Relaxed point defects in TiN (Fm-3m)

Each is one defect in a periodic cell, named by the atoms that it adds and removes. Nearby atoms may have rearranged, and its site needn't be the most stable one. Unless it was free, the lattice is the bulk crystal's, which may come from another functional.

Mn in place of one Ti atom (MnN36Ti35, net moment 4.3 μB), relaxed in r2SCAN:
72
Lattice="0 -4.2324 8.4648 8.4648 0 4.2324 -4.2324 8.4648 0" pbc="T T T"
Mn 0 0 0
N -2.116 4.232 0
Ti 2.107 0.001 2.108
N 4.232 0 2.116
Ti -0.003 2.11 2.109
N 2.116 2.116 2.118
Ti -2.113 4.232 2.113
N 0.002 4.233 2.115
Ti 2.116 4.232 2.116
N -2.115 6.348 2.117
Ti 0 6.352 2.12
N -0.002 0 2.157
N 0 -2.116 4.232
N 2.1 -0.002 4.233
Ti 4.197 0.002 4.231
N 6.308 -0.002 4.232
Ti -2.116 2.116 4.232
N -0.003 2.116 4.233
Ti 2.111 2.114 4.229
N 4.231 2.1 4.23
Ti 6.357 2.107 4.233
N -2.118 4.231 4.232
Ti -0.001 4.234 4.231
N 2.117 4.232 4.23
Ti 4.234 4.197 4.235
Ti -2.12 6.345 4.232
N 4.233 6.308 4.23
N 0 6.35 4.234
Ti 2.122 6.356 4.229
Ti 0.002 -0.001 4.268
N 2.116 -2.115 6.349
Ti 4.232 -2.116 6.349
N 4.232 -0.003 6.348
Ti 6.356 -0.003 6.343
N -2.115 2.117 6.348
N 2.116 2.116 6.349
Ti 4.236 2.111 6.347
N 6.347 2.116 6.349
N 0 4.235 6.349
Ti 2.118 4.236 6.343
N 4.234 4.231 6.332
N 2.116 6.347 6.348
Ti 4.232 6.357 6.339
Ti 0.001 -2.124 6.358
N -0.002 0.001 6.365
Ti 2.114 -0.004 6.354
Ti -0.004 2.122 6.35
Ti -2.123 4.236 6.355
Ti 4.23 4.234 8.429
N 0 -2.075 8.467
Ti 2.11 -2.123 8.468
N 4.233 -2.118 8.463
Ti 6.352 -2.113 8.465
Ti -0.001 0.036 8.462
N 2.116 0 8.467
Ti 4.234 -0.001 8.466
N 6.35 0.002 8.465
Ti -2.124 2.126 8.464
N 0.001 2.133 8.467
Ti 2.122 2.118 8.469
N 4.235 2.117 8.465
N -2.075 4.234 8.465
Ti 0.036 4.23 8.466
N 2.133 4.234 8.464
N 4.234 4.233 10.54
Ti 4.232 -2.12 10.577
N 6.348 -2.115 10.58
N 4.231 0 10.583
Ti 6.345 0 10.584
N 2.117 2.116 10.58
Ti 4.236 2.122 10.588
Ti 2.126 4.232 10.589
